Relaxed point defects in HgSn2Te9Ca6 (P-31m)

Each is one defect in a periodic cell, named by the atoms that it adds and removes. Nearby atoms may have rearranged, and its site needn't be the most stable one. Unless it was free, the lattice is the bulk crystal's, which may come from another functional.

One Ca vacancy (Ca23Hg4Sn8Te36), relaxed in r2SCAN:
71
Lattice="0 0 11.1203 15.5448 0 0 -7.7724 13.4622 0" pbc="T T T"
Sn -0.016 4.505 0
Sn 7.757 8.957 0
Hg 15.314 0 0.136
Sn 11.585 2.234 0.054
Sn 3.812 11.229 0.054
Hg 6.48 0 0.71
Te 2.205 0 1.533
Te 6.596 2.485 1.817
Te 2.575 4.54 1.811
Te 10.352 4.504 1.818
Te 6.424 6.659 1.793
Te -1.348 6.803 1.793
Te 10.348 8.922 1.811
Te 2.58 8.958 1.818
Te -1.177 10.978 1.817
Te 10.422 0 1.857
Te -1.327 2.353 1.893
Te 6.445 11.109 1.893
Ca 12.974 0 3.696
Ca 1.351 2.244 3.704
Ca -2.593 4.512 3.726
Ca 1.261 6.741 3.699
Ca 9.034 6.721 3.699
Ca 5.18 8.95 3.726
Ca -6.422 11.218 3.704
Ca 9.106 2.189 3.758
Ca 5.11 4.45 3.782
Ca -2.662 9.012 3.782
Ca 1.334 11.274 3.758
Te 3.886 2.23 5.549
Te 0.011 4.503 5.529
Te 7.781 4.487 5.528
Te 11.653 6.708 5.548
Te 3.881 6.754 5.548
Te 0.008 8.975 5.528
Te 7.783 8.959 5.529
Te -3.887 11.232 5.549
Te 0.012 0 5.553
Te 7.852 0 5.598
Te 11.705 2.234 5.587
Te 3.933 11.228 5.587
Ca 2.611 0 7.349
Ca 6.48 2.218 7.34
Ca 2.638 4.468 7.332
Ca -5.135 8.994 7.332
Ca -1.292 11.245 7.34
Ca 10.365 0 7.43
Ca -1.255 2.269 7.381
Ca 10.366 4.454 7.399
Ca -1.247 6.724 7.377
Ca 6.525 6.738 7.377
Ca 2.593 9.008 7.399
Ca 6.518 11.193 7.381
Te 1.325 2.358 9.216
Te 9.097 11.104 9.216
Te 5.17 0 9.254
Te 9.077 2.284 9.271
Te -2.558 4.51 9.252
Te 5.25 4.528 9.265
Te 1.393 6.721 9.28
Te 9.166 6.742 9.28
Te -2.522 8.934 9.265
Te 5.214 8.952 9.252
Te 1.305 11.178 9.271
Te 13.136 0 9.375
Sn 3.727 2.351 11.027
Sn 7.815 4.445 11.003
Sn 0.042 9.018 11.003
Sn -4.046 11.111 11.027
Hg 11.721 6.595 11.091
Hg 3.949 6.867 11.091
